Relaxed structures from a DFT study of these cases:
- the reaction YCl3* + pyridine(g) → YCl3(py)* (py = pyridine) at a top Y atom (originally bonded to 5 O) on bare bixbyite Y2O3(111)
- the reaction YCl3(py)* + 3 H* (on O) → Y vacancy holding 3 H + YCl3(py)(g) (py = pyridine) at a top Y atom (originally bonded to 5 O) on bare bixbyite Y2O3(111)
- the reaction Y* + 3 HCl(g) + pyridine(g) → Y vacancy holding 3 H + YCl3(py)(g) (py = pyridine) at a top Y atom (originally bonded to 5 O) on bare bixbyite Y2O3(111)
- the etch reaction 1/2 Y2O3(s) + 3 HCl(g) + pyridine(g) → YCl3(py)(g) + 1.5 H2O(g) (py = pyridine) of bulk Y2O3 (Ia-3)
- a top Y atom (originally bonded to 5 O) carrying 3 Cl (the surface has 3 H on its O atoms) on bare bixbyite Y2O3(111)
- a top Y atom (originally bonded to 5 O) carrying 3 Cl and 1 py (the surface has 3 H on its O atoms; py = pyridine) on bare bixbyite Y2O3(111)

They can include metastable forms and reference structures, such as a clean host or a free molecule. Learned potentials proposed many of the starting structures, and made any amorphous part.

A slab (C5Cl3H8NO72Y48), relaxed in r2SCAN+rVV10 with the first 40 atoms held:
137
Lattice="14.9658 0 0 -7.4829 12.9608 0 0 0 27.5" pbc="T T F"
O -0.028 6.558 6
O -1.793 9.699 6
O 1.81 9.658 6
O 3.585 6.307 6.317
O -3.818 6.697 6.316
O 0.222 12.912 6.317
O 9.199 3.11 6.449
O 7.665 6.412 6.45
O 10.955 0.029 6.457
O 5.573 3.434 6.451
O 2.027 3.454 6.459
O 9.457 9.473 6.458
Y -0.003 8.639 6.75
Y 7.278 2.026 6.811
Y 9.565 5.29 6.811
Y 5.596 5.64 6.811
Y -1.866 5.791 6.893
Y 3.394 8.45 6.894
Y -1.538 11.675 6.894
Y 11.103 2.109 7.04
Y 3.754 2.286 7.041
Y 1.62 5.534 7.039
Y 7.582 8.562 7.041
Y -3.504 8.785 7.039
Y 1.873 11.597 7.039
Y 0.318 2.337 7.259
Y -5.621 11.512 7.259
Y 5.294 12.068 7.259
O 1.976 0.774 7.368
O 13.301 1.325 7.368
O 7.161 10.857 7.368
O 5.379 0.816 7.641
O 11.563 4.25 7.64
O 5.496 7.889 7.642
O -0.355 4.382 7.806
O 3.86 10.463 7.805
O -3.515 11.071 7.805
O -1.696 7.598 8.076
O 1.743 7.694 8.076
O -0.058 10.624 8.076
O 7.525 2.278 8.973
O 5.651 5.283 8.976
O 9.216 5.42 8.963
O 11.021 1.901 9.213
O 3.625 2.486 9.219
O 7.832 8.573 9.198
O 2.035 12.136 9.343
O 1.984 5.144 9.37
O -4.047 8.657 9.356
O -5.789 11.65 9.436
O 5.52 12.156 9.448
O 0.276 2.101 9.458
Y 2.143 0.885 9.804
Y 5.624 1.339 9.85
Y 10.969 4.14 9.836
Y 5.853 7.442 9.805
Y 7.176 10.659 9.815
Y 13.1 1.389 9.9
Y -0.004 4.326 9.998
Y 7.493 4.318 10.016
Y -3.738 10.793 9.997
Y 3.729 10.779 9.998
Y 3.94 4.494 10.213
Y 1.802 7.291 10.21
Y 9.379 7.293 10.207
Y -2.158 7.738 10.18
Y 0.306 10.962 10.208
Y 9.139 1.218 10.253
O -0.309 6.526 10.622
O 1.97 9.485 10.645
O -1.707 9.908 10.586
O -2.003 3.509 10.705
O 5.485 9.442 10.652
O -3.435 12.933 10.68
O 11.325 6.142 10.842
O 3.913 6.769 10.789
O 7.193 0.088 10.942
O 9.222 3.387 11.003
O 7.452 6.383 11.036
O 5.726 3.259 11.055
O 7.587 10.967 11.942
O 1.709 1.038 11.953
O 13.086 0.998 12.1
O 0.348 4.241 12.25
O 3.771 11.065 12.164
O 9.66 0.655 12.282
H 8.046 2.725 12.343
O -3.91 10.584 12.267
O 3.378 4.39 12.419
O 9.604 7.818 12.396
O 0.212 10.702 12.55
O 1.6 7.385 12.721
O -2.018 7.853 12.713
Y -1.853 10.019 12.747
Y -0.325 6.317 12.786
Y -1.503 3.118 12.941
Y 2.216 9.664 12.91
Y -4.017 12.848 12.918
Y 11.19 6.329 13.002
Y 3.785 6.587 12.959
Y 5.656 9.94 12.958
Y 9.052 9.936 13.143
O 7.544 2.484 13.16
Y 1.9 2.838 13.15
Y 5.36 3.469 13.216
Y 7.666 6.661 13.219
Y 0.389 12.871 13.155
O 5.72 5.666 13.299
Y 3.979 12.865 13.302
Y 7.456 12.947 13.279
O -2.052 5.146 13.563
O 4.025 8.621 13.582
O 3.87 1.921 13.682
O 7.324 8.704 13.761
O -1.901 12.147 13.837
O 9.356 5.315 13.946
O 0.065 2.075 14.033
O -5.669 11.934 14.011
O 5.754 11.83 14.05
O 2.173 11.601 14.306
Y 8.902 3.388 14.7
H -1.922 12.476 14.744
Cl 11.425 2.325 14.78
H 2.007 11.732 15.244
Cl 8.12 0.863 15.765
Cl 6.568 4.05 15.765
H 8.962 5.867 16.782
N 9.585 3.923 17.048
H 10.228 2.019 17.493
C 9.394 5.171 17.493
C 10.095 3.018 17.891
C 9.71 5.564 18.782
H 9.535 6.585 19.093
C 10.433 3.325 19.199
C 10.24 4.622 19.653
H 10.841 2.557 19.842
H 10.494 4.893 20.67

A slab (C5Cl3H8NO72Y48), relaxed in r2SCAN+rVV10 with the first 40 atoms held:
137
Lattice="14.9658 0 0 -7.4829 12.9608 0 0 0 27.5" pbc="T T F"
O -0.028 6.558 6
O -1.793 9.699 6
O 1.81 9.658 6
O 3.585 6.307 6.317
O -3.818 6.697 6.316
O 0.222 12.912 6.317
O 9.199 3.11 6.449
O 7.665 6.412 6.45
O 10.955 0.029 6.457
O 5.573 3.434 6.451
O 2.027 3.454 6.459
O 9.457 9.473 6.458
Y -0.003 8.639 6.75
Y 7.278 2.026 6.811
Y 9.565 5.29 6.811
Y 5.596 5.64 6.811
Y -1.866 5.791 6.893
Y 3.394 8.45 6.894
Y -1.538 11.675 6.894
Y 11.103 2.109 7.04
Y 3.754 2.286 7.041
Y 1.62 5.534 7.039
Y 7.582 8.562 7.041
Y -3.504 8.785 7.039
Y 1.873 11.597 7.039
Y 0.318 2.337 7.259
Y -5.621 11.512 7.259
Y 5.294 12.068 7.259
O 1.976 0.774 7.368
O 13.301 1.325 7.368
O 7.161 10.857 7.368
O 5.379 0.816 7.641
O 11.563 4.25 7.64
O 5.496 7.889 7.642
O -0.355 4.382 7.806
O 3.86 10.463 7.805
O -3.515 11.071 7.805
O -1.696 7.598 8.076
O 1.743 7.694 8.076
O -0.058 10.624 8.076
O 7.527 2.285 8.972
O 5.642 5.279 8.979
O 9.212 5.421 8.961
O 11.02 1.904 9.218
O 3.626 2.487 9.215
O 7.827 8.573 9.2
O -4.052 8.656 9.348
O 2.047 12.136 9.344
O 1.982 5.137 9.381
O -5.797 11.663 9.436
O 5.522 12.157 9.448
O 0.272 2.104 9.469
Y 2.147 0.896 9.82
Y 5.636 1.324 9.839
Y 10.965 4.143 9.835
Y 5.85 7.443 9.809
Y 7.174 10.664 9.813
Y 13.09 1.388 9.904
Y -0.016 4.331 9.995
Y 7.498 4.315 10.006
Y -3.74 10.795 9.985
Y 3.729 10.782 9.999
Y 3.939 4.481 10.212
Y 1.802 7.29 10.21
Y 9.378 7.295 10.201
Y -2.157 7.761 10.187
Y 0.311 10.96 10.206
Y 9.137 1.205 10.287
O -0.31 6.533 10.625
O 1.988 9.472 10.637
O -1.715 9.931 10.57
O -2.008 3.517 10.71
O 5.486 9.441 10.657
O -3.441 12.937 10.668
O 11.322 6.151 10.838
O 3.913 6.747 10.806
O 7.196 0.081 10.897
O 9.225 3.395 11.006
O 7.446 6.378 11.039
O 5.722 3.257 11.062
O 7.569 11.001 11.944
O 1.806 1.121 11.996
O 13.065 1.007 12.105
O -3.97 10.57 12.228
O 3.765 11.073 12.167
O 9.603 0.654 12.32
H 8.107 2.779 12.341
O 0.339 4.246 12.262
O 9.587 7.824 12.39
O 3.42 4.328 12.464
O 0.242 10.669 12.523
O 1.609 7.362 12.731
O -2.03 7.861 12.708
Y -0.348 6.347 12.789
Y -1.853 10.104 12.75
Y -1.545 3.126 12.94
Y 2.217 9.665 12.911
Y -3.94 12.743 12.913
Y 11.197 6.357 12.995
Y 3.774 6.594 12.968
Y 5.646 9.962 12.959
O 7.562 2.594 13.148
Y 9.035 9.951 13.139
Y 1.821 2.887 13.172
Y 5.444 3.569 13.207
Y 7.695 6.691 13.217
Y 0.242 12.82 13.179
O 5.74 5.684 13.324
Y 3.916 12.872 13.322
Y 7.44 12.949 13.287
O -1.913 12.189 13.529
O -2.06 5.156 13.566
O 4.036 8.611 13.575
O 7.312 8.72 13.756
O 3.87 1.969 14.023
O 0.034 2.089 14.042
O 9.365 5.344 13.981
O -5.667 11.941 14.011
O 5.742 11.854 14.054
O 2.157 11.549 14.325
Y 8.919 3.394 14.719
Cl 11.44 2.355 14.803
H 4.148 1.702 14.907
H 2.009 11.686 15.265
Cl 8.235 0.893 15.757
Cl 6.493 3.918 15.791
H 10.099 5.912 16.376
N 9.543 4.055 17.051
C 10.016 5.289 17.261
H 9.006 2.253 17.888
C 9.401 3.24 18.104
C 10.366 5.755 18.517
H 10.74 6.764 18.635
C 9.729 3.626 19.393
C 10.221 4.906 19.605
H 9.597 2.931 20.211
H 10.485 5.238 20.602

A slab (C5Cl3H8NO72Y48), relaxed in r2SCAN+rVV10 with the first 40 atoms held:
137
Lattice="14.9658 0 0 -7.4829 12.9608 0 0 0 27.5" pbc="T T F"
O -0.028 6.558 6
O -1.793 9.699 6
O 1.81 9.658 6
O 3.585 6.307 6.317
O -3.818 6.697 6.316
O 0.222 12.912 6.317
O 9.199 3.11 6.449
O 7.665 6.412 6.45
O 10.955 0.029 6.457
O 5.573 3.434 6.451
O 2.027 3.454 6.459
O 9.457 9.473 6.458
Y -0.003 8.639 6.75
Y 7.278 2.026 6.811
Y 9.565 5.29 6.811
Y 5.596 5.64 6.811
Y -1.866 5.791 6.893
Y 3.394 8.45 6.894
Y -1.538 11.675 6.894
Y 11.103 2.109 7.04
Y 3.754 2.286 7.041
Y 1.62 5.534 7.039
Y 7.582 8.562 7.041
Y -3.504 8.785 7.039
Y 1.873 11.597 7.039
Y 0.318 2.337 7.259
Y -5.621 11.512 7.259
Y 5.294 12.068 7.259
O 1.976 0.774 7.368
O 13.301 1.325 7.368
O 7.161 10.857 7.368
O 5.379 0.816 7.641
O 11.563 4.25 7.64
O 5.496 7.889 7.642
O -0.355 4.382 7.806
O 3.86 10.463 7.805
O -3.515 11.071 7.805
O -1.696 7.598 8.076
O 1.743 7.694 8.076
O -0.058 10.624 8.076
O 7.522 2.286 8.962
O 5.663 5.278 8.981
O 9.211 5.399 8.974
O 11.014 1.894 9.206
O 3.629 2.488 9.222
O 7.827 8.571 9.202
O 2.04 12.133 9.342
O 1.985 5.143 9.372
O -4.053 8.651 9.352
O -5.796 11.654 9.433
O 5.522 12.155 9.448
O 0.268 2.101 9.461
Y 2.14 0.881 9.827
Y 10.972 4.136 9.835
Y 5.853 7.443 9.806
Y 7.183 10.663 9.815
Y 5.599 1.336 9.857
Y 13.101 1.384 9.915
Y -0.008 4.329 10.001
Y 7.487 4.324 10.039
Y -3.744 10.797 10.004
Y 3.741 10.775 9.997
Y 9.085 1.203 10.126
Y 3.938 4.496 10.218
Y 1.8 7.29 10.213
Y 9.379 7.292 10.213
Y -2.163 7.75 10.192
Y 0.302 10.942 10.21
O -0.311 6.532 10.619
O 1.989 9.486 10.638
O -1.708 9.923 10.569
O -2.012 3.503 10.707
O 5.481 9.447 10.66
O -3.43 12.938 10.675
O 11.315 6.132 10.844
O 3.918 6.773 10.786
O 7.241 0.102 10.925
O 9.228 3.326 11.026
O 7.447 6.374 11.041
O 5.733 3.254 11.069
O 7.58 10.982 11.942
O 1.701 1.042 11.958
O 13.063 0.999 12.124
O 0.336 4.252 12.248
O -3.953 10.551 12.231
O 3.748 11.138 12.161
O 9.702 0.869 12.307
H 9.776 1.838 12.368
H 7.971 2.774 12.382
O 3.372 4.41 12.411
O 9.588 7.804 12.398
O 0.24 10.694 12.517
O 1.6 7.399 12.719
O -2.037 7.843 12.701
Y -0.337 6.335 12.788
Y -1.868 10.08 12.75
Y 2.211 9.683 12.904
Y 5.667 9.949 12.949
Y -1.501 3.127 12.952
Y 11.191 6.335 13.007
Y 3.783 6.603 12.959
Y -3.913 12.834 12.986
Y 1.897 2.841 13.143
Y 9.06 9.95 13.14
O 7.529 2.522 13.225
Y 5.334 3.483 13.24
Y 7.662 6.679 13.229
Y 0.142 12.826 13.204
O 5.717 5.678 13.325
Y -7.461 12.954 13.282
Y 4.035 12.847 13.393
O -2.053 5.151 13.576
O 4.028 8.647 13.561
O -1.873 12.154 13.55
O 3.847 1.962 13.686
O 7.31 8.72 13.75
O 0.061 2.079 14.039
O 9.331 5.338 14.006
O -5.652 11.928 14.022
O 5.775 11.832 14.076
O 2.137 11.656 14.269
Cl 11.335 2.398 14.712
Y 8.793 3.461 14.848
H 1.958 11.824 15.2
Cl 8.2 0.905 15.797
Cl 6.441 4.041 15.851
H 10.083 5.932 16.468
N 9.557 4.064 17.139
C 10.041 5.295 17.345
H 9.06 2.248 17.972
C 9.464 3.231 18.184
C 10.452 5.74 18.59
H 10.833 6.746 18.706
C 9.857 3.597 19.461
C 10.36 4.873 19.669
H 9.764 2.889 20.274
H 10.673 5.188 20.656

A slab (C5Cl3H8NO72Y48), relaxed in r2SCAN+rVV10 with the first 40 atoms held:
137
Lattice="14.9658 0 0 -7.4829 12.9608 0 0 0 27.5" pbc="T T F"
O -0.028 6.558 6
O -1.793 9.699 6
O 1.81 9.658 6
O 3.585 6.307 6.317
O -3.818 6.697 6.316
O 0.222 12.912 6.317
O 9.199 3.11 6.449
O 7.665 6.412 6.45
O 10.955 0.029 6.457
O 5.573 3.434 6.451
O 2.027 3.454 6.459
O 9.457 9.473 6.458
Y -0.003 8.639 6.75
Y 7.278 2.026 6.811
Y 9.565 5.29 6.811
Y 5.596 5.64 6.811
Y -1.866 5.791 6.893
Y 3.394 8.45 6.894
Y -1.538 11.675 6.894
Y 11.103 2.109 7.04
Y 3.754 2.286 7.041
Y 1.62 5.534 7.039
Y 7.582 8.562 7.041
Y -3.504 8.785 7.039
Y 1.873 11.597 7.039
Y 0.318 2.337 7.259
Y -5.621 11.512 7.259
Y 5.294 12.068 7.259
O 1.976 0.774 7.368
O 13.301 1.325 7.368
O 7.161 10.857 7.368
O 5.379 0.816 7.641
O 11.563 4.25 7.64
O 5.496 7.889 7.642
O -0.355 4.382 7.806
O 3.86 10.463 7.805
O -3.515 11.071 7.805
O -1.696 7.598 8.076
O 1.743 7.694 8.076
O -0.058 10.624 8.076
O 7.551 2.305 9.019
O 5.678 5.266 9.002
O 9.19 5.369 9
O 11 1.929 9.23
O 3.619 2.483 9.215
O 7.822 8.566 9.204
O -4.061 8.635 9.338
O 2.036 12.136 9.346
O 2.006 5.148 9.354
O -5.809 11.649 9.428
O 5.516 12.163 9.446
O 0.272 2.102 9.453
Y 2.139 0.871 9.828
Y 5.607 1.302 9.841
Y 11.047 4.183 9.797
Y 5.851 7.459 9.815
Y 7.173 10.664 9.822
Y 13.099 1.394 9.902
Y 0.021 4.323 9.994
Y -3.763 10.785 10.002
Y 3.734 10.779 9.998
Y 7.432 4.328 10.142
Y 3.934 4.479 10.207
Y 1.812 7.293 10.19
Y 9.373 7.284 10.21
Y -2.143 7.76 10.174
Y 0.296 10.924 10.194
Y 9.12 1.154 10.282
O -1.724 9.928 10.544
O -0.282 6.533 10.6
O 1.993 9.47 10.629
O -1.975 3.528 10.688
O 5.466 9.453 10.653
O -3.446 12.92 10.668
O 11.352 6.156 10.812
O 3.927 6.765 10.811
O 7.178 0.046 10.899
O 5.695 3.198 11.07
O 9.345 3.413 11.1
O 7.374 6.387 11.099
O 7.551 10.98 11.95
O 1.7 1.039 11.954
H 8.934 3.545 11.99
O 13.045 1.025 12.094
O 0.405 4.245 12.226
O -3.994 10.508 12.215
O 3.727 11.105 12.162
O 9.516 0.687 12.338
O 3.481 4.422 12.416
O 9.581 7.785 12.36
O 0.232 10.613 12.501
O 1.617 7.398 12.73
O -1.944 7.855 12.683
Y -1.895 10.072 12.732
Y -0.296 6.32 12.769
Y -1.47 3.127 12.94
Y 2.209 9.693 12.901
Y -3.655 6.429 13.003
Y 3.679 6.639 12.967
Y 5.649 9.955 12.968
Y -3.922 12.802 12.982
Y 1.943 2.824 13.132
O 7.632 4.103 13.089
Y 9.021 9.915 13.14
Y 0.187 12.71 13.143
Y 5.429 3.454 13.211
Y 7.808 6.566 13.284
Y 3.917 12.919 13.282
Y 7.469 12.943 13.289
O -1.909 12.087 13.534
O 3.901 1.944 13.648
O -1.977 5.152 13.558
O 4.003 8.648 13.589
O 7.28 8.64 13.686
O 5.461 5.704 13.934
O 0.093 2.087 14.028
O -5.682 11.907 14.012
O 5.702 11.87 14.037
O 9.691 5.631 14.165
O 2.047 11.669 14.368
Cl 11.304 2.423 14.638
Y 8.895 3.809 14.786
H 5.789 5.759 14.851
Cl 7.067 1.704 15.044
H 2.051 11.59 15.326
Cl 7.305 5.409 16.225
H 11.409 4.045 16.97
N 9.511 3.282 17.232
H 7.656 2.514 17.687
C 10.707 3.658 17.701
C 8.619 2.791 18.1
C 11.057 3.557 19.038
H 12.038 3.878 19.363
C 8.89 2.643 19.451
C 10.132 3.034 19.929
H 8.136 2.232 20.109
H 10.376 2.934 20.98

A slab (C5Cl3H8NO72Y48), relaxed in r2SCAN+rVV10 with the first 40 atoms held:
137
Lattice="14.9658 0 0 -7.4829 12.9608 0 0 0 27.5" pbc="T T F"
O -0.028 6.558 6
O -1.793 9.699 6
O 1.81 9.658 6
O 3.585 6.307 6.317
O -3.818 6.697 6.316
O 0.222 12.912 6.317
O 9.199 3.11 6.449
O 7.665 6.412 6.45
O 10.955 0.029 6.457
O 5.573 3.434 6.451
O 2.027 3.454 6.459
O 9.457 9.473 6.458
Y -0.003 8.639 6.75
Y 7.278 2.026 6.811
Y 9.565 5.29 6.811
Y 5.596 5.64 6.811
Y -1.866 5.791 6.893
Y 3.394 8.45 6.894
Y -1.538 11.675 6.894
Y 11.103 2.109 7.04
Y 3.754 2.286 7.041
Y 1.62 5.534 7.039
Y 7.582 8.562 7.041
Y -3.504 8.785 7.039
Y 1.873 11.597 7.039
Y 0.318 2.337 7.259
Y -5.621 11.512 7.259
Y 5.294 12.068 7.259
O 1.976 0.774 7.368
O 13.301 1.325 7.368
O 7.161 10.857 7.368
O 5.379 0.816 7.641
O 11.563 4.25 7.64
O 5.496 7.889 7.642
O -0.355 4.382 7.806
O 3.86 10.463 7.805
O -3.515 11.071 7.805
O -1.696 7.598 8.076
O 1.743 7.694 8.076
O -0.058 10.624 8.076
O 7.584 2.276 9
O 5.682 5.278 8.964
O 9.208 5.37 8.991
O 10.98 1.931 9.238
O 3.614 2.477 9.206
O 7.825 8.563 9.206
O 1.995 5.134 9.344
O -4.065 8.639 9.347
O -5.805 11.662 9.421
O 2.043 12.131 9.376
O 0.263 2.093 9.456
O 5.534 12.151 9.458
Y 2.135 0.877 9.794
Y 5.841 7.449 9.787
Y 5.628 1.33 9.851
Y 13.081 1.39 9.894
Y 11 4.186 9.86
Y 7.206 10.657 9.859
Y 0.007 4.323 9.982
Y 7.455 4.298 10.045
Y -3.753 10.785 9.986
Y 3.729 10.769 10.006
Y 3.942 4.477 10.196
Y 1.832 7.275 10.201
Y 9.38 7.265 10.202
Y -2.126 7.758 10.179
Y 0.258 10.898 10.243
Y 9.108 1.148 10.257
O -0.259 6.508 10.568
O 1.983 9.463 10.642
O -1.773 9.939 10.597
O -2.01 3.51 10.699
O 5.497 9.448 10.676
O -3.431 12.957 10.659
O 3.948 6.741 10.802
O 7.201 0.026 10.88
O 11.332 6.2 10.888
O 5.694 3.273 10.997
O 7.372 6.35 11.044
O 9.268 3.451 11.222
O 1.659 0.957 11.94
O 7.654 10.936 12.018
O 13.042 0.984 12.092
O 0.324 4.219 12.227
O -4.081 10.617 12.178
O 3.735 11.098 12.167
O 9.586 0.831 12.41
O 3.344 4.362 12.376
O 9.462 7.716 12.367
O -1.848 7.837 12.515
O 0.154 10.596 12.565
Y -0.273 6.301 12.74
O 1.652 7.342 12.716
Y -2.005 10.032 12.846
Y -1.544 3.154 12.94
Y 2.187 9.638 12.915
Y -3.908 12.835 12.868
Y 3.779 6.538 12.969
Y 5.65 9.956 12.954
Y 14.829 0.005 13.149
Y 1.852 2.797 13.099
Y -3.596 6.701 13.101
O 7.111 2.121 13.167
Y 5.302 3.351 13.238
Y 7.517 6.709 13.184
Y 9.16 9.751 13.25
Y 0.036 12.795 13.201
Y 9.083 2.724 13.313
Y 3.896 12.816 13.419
O -2.063 5.224 13.537
O 5.707 5.567 13.534
O 4.054 8.587 13.531
O -1.995 12.106 13.603
O 3.745 1.881 13.697
O 7.275 8.693 13.794
O 0.024 2.04 13.993
O 5.727 11.845 14.06
O -5.683 11.932 14.236
O -3.795 8.799 14.342
O 2.193 11.473 14.333
Cl 9.344 5.245 14.573
Cl 11.48 2.37 14.707
H 1.947 11.715 15.231
H -5.62 12.131 15.174
H -3.673 8.812 15.296
Cl 8.504 0.992 15.582
H 5.192 1.354 15.73
N 5.56 3.376 15.769
H 5.981 5.374 15.965
C 5.479 2.183 16.369
C 5.924 4.434 16.505
C 5.746 2.005 17.717
C 6.209 4.345 17.857
H 5.685 1.016 18.151
H 6.501 5.229 18.408
C 6.119 3.104 18.475
H 6.345 2.995 19.529

A slab (C5Cl3H8NO72Y48), relaxed in r2SCAN+rVV10 with the first 40 atoms held:
137
Lattice="14.9658 0 0 -7.4829 12.9608 0 0 0 27.5" pbc="T T F"
O -0.028 6.558 6
O -1.793 9.699 6
O 1.81 9.658 6
O 3.585 6.307 6.317
O -3.818 6.697 6.316
O 0.222 12.912 6.317
O 9.199 3.11 6.449
O 7.665 6.412 6.45
O 10.955 0.029 6.457
O 5.573 3.434 6.451
O 2.027 3.454 6.459
O 9.457 9.473 6.458
Y -0.003 8.639 6.75
Y 7.278 2.026 6.811
Y 9.565 5.29 6.811
Y 5.596 5.64 6.811
Y -1.866 5.791 6.893
Y 3.394 8.45 6.894
Y -1.538 11.675 6.894
Y 11.103 2.109 7.04
Y 3.754 2.286 7.041
Y 1.62 5.534 7.039
Y 7.582 8.562 7.041
Y -3.504 8.785 7.039
Y 1.873 11.597 7.039
Y 0.318 2.337 7.259
Y -5.621 11.512 7.259
Y 5.294 12.068 7.259
O 1.976 0.774 7.368
O 13.301 1.325 7.368
O 7.161 10.857 7.368
O 5.379 0.816 7.641
O 11.563 4.25 7.64
O 5.496 7.889 7.642
O -0.355 4.382 7.806
O 3.86 10.463 7.805
O -3.515 11.071 7.805
O -1.696 7.598 8.076
O 1.743 7.694 8.076
O -0.058 10.624 8.076
O 7.584 2.276 9
O 5.682 5.278 8.964
O 9.209 5.371 8.991
O 10.98 1.931 9.238
O 3.615 2.477 9.206
O 7.825 8.564 9.205
O 1.996 5.134 9.343
O -4.065 8.64 9.347
O -5.805 11.663 9.421
O 2.043 12.131 9.376
O 0.263 2.093 9.456
O 5.534 12.151 9.458
Y 2.135 0.877 9.794
Y 5.841 7.449 9.787
Y 5.629 1.33 9.852
Y 13.081 1.39 9.893
Y 11 4.186 9.86
Y 7.206 10.657 9.859
Y 0.007 4.323 9.982
Y 7.455 4.299 10.045
Y -3.753 10.785 9.986
Y 3.73 10.768 10.006
Y 3.942 4.477 10.196
Y 1.832 7.275 10.201
Y 9.38 7.265 10.201
Y -2.125 7.758 10.178
Y 0.258 10.897 10.243
Y 9.108 1.148 10.256
O -0.259 6.507 10.568
O 1.984 9.463 10.642
O -1.772 9.939 10.597
O -2.009 3.51 10.699
O 5.498 9.448 10.676
O -3.43 12.958 10.66
O 3.949 6.741 10.802
O 7.202 0.025 10.88
O 11.332 6.2 10.888
O 5.695 3.273 10.998
O 7.372 6.351 11.044
O 9.268 3.45 11.221
O 1.66 0.957 11.941
O 7.655 10.936 12.018
O 13.042 0.984 12.091
O 0.324 4.219 12.227
O -4.08 10.619 12.179
O 3.736 11.097 12.167
O 9.586 0.83 12.409
O 3.345 4.362 12.376
O 9.463 7.717 12.367
O -1.847 7.837 12.515
O 0.155 10.595 12.564
Y -0.272 6.301 12.74
O 1.653 7.342 12.714
Y -2.003 10.033 12.847
Y -1.544 3.154 12.94
Y 2.187 9.637 12.914
Y -3.907 12.836 12.868
Y 3.78 6.539 12.969
Y 5.651 9.956 12.954
Y 14.829 0.005 13.148
Y 1.852 2.797 13.1
Y -3.595 6.701 13.1
O 7.112 2.119 13.169
Y 5.303 3.352 13.239
Y 7.518 6.709 13.184
Y 0.038 12.793 13.199
Y 9.083 2.723 13.311
Y 9.161 9.752 13.25
Y 3.897 12.816 13.418
O -2.063 5.224 13.537
O 5.707 5.569 13.534
O 4.055 8.587 13.532
O -1.992 12.106 13.603
O 3.746 1.882 13.7
O 7.276 8.693 13.794
O 0.024 2.04 13.993
O 5.728 11.845 14.059
O -5.683 11.933 14.237
O -3.793 8.8 14.343
O 2.193 11.472 14.331
Cl 9.345 5.244 14.569
Cl 11.479 2.369 14.707
H 1.949 11.717 15.229
H -5.622 12.135 15.175
H -3.671 8.813 15.296
Cl 8.508 0.986 15.583
H 5.217 1.357 15.726
N 5.569 3.382 15.768
H 5.971 5.383 15.969
C 5.493 2.187 16.367
C 5.917 4.443 16.508
C 5.753 2.01 17.717
C 6.194 4.354 17.862
H 5.699 1.02 18.15
H 6.474 5.241 18.416
C 6.112 3.112 18.478
H 6.334 3.003 19.533
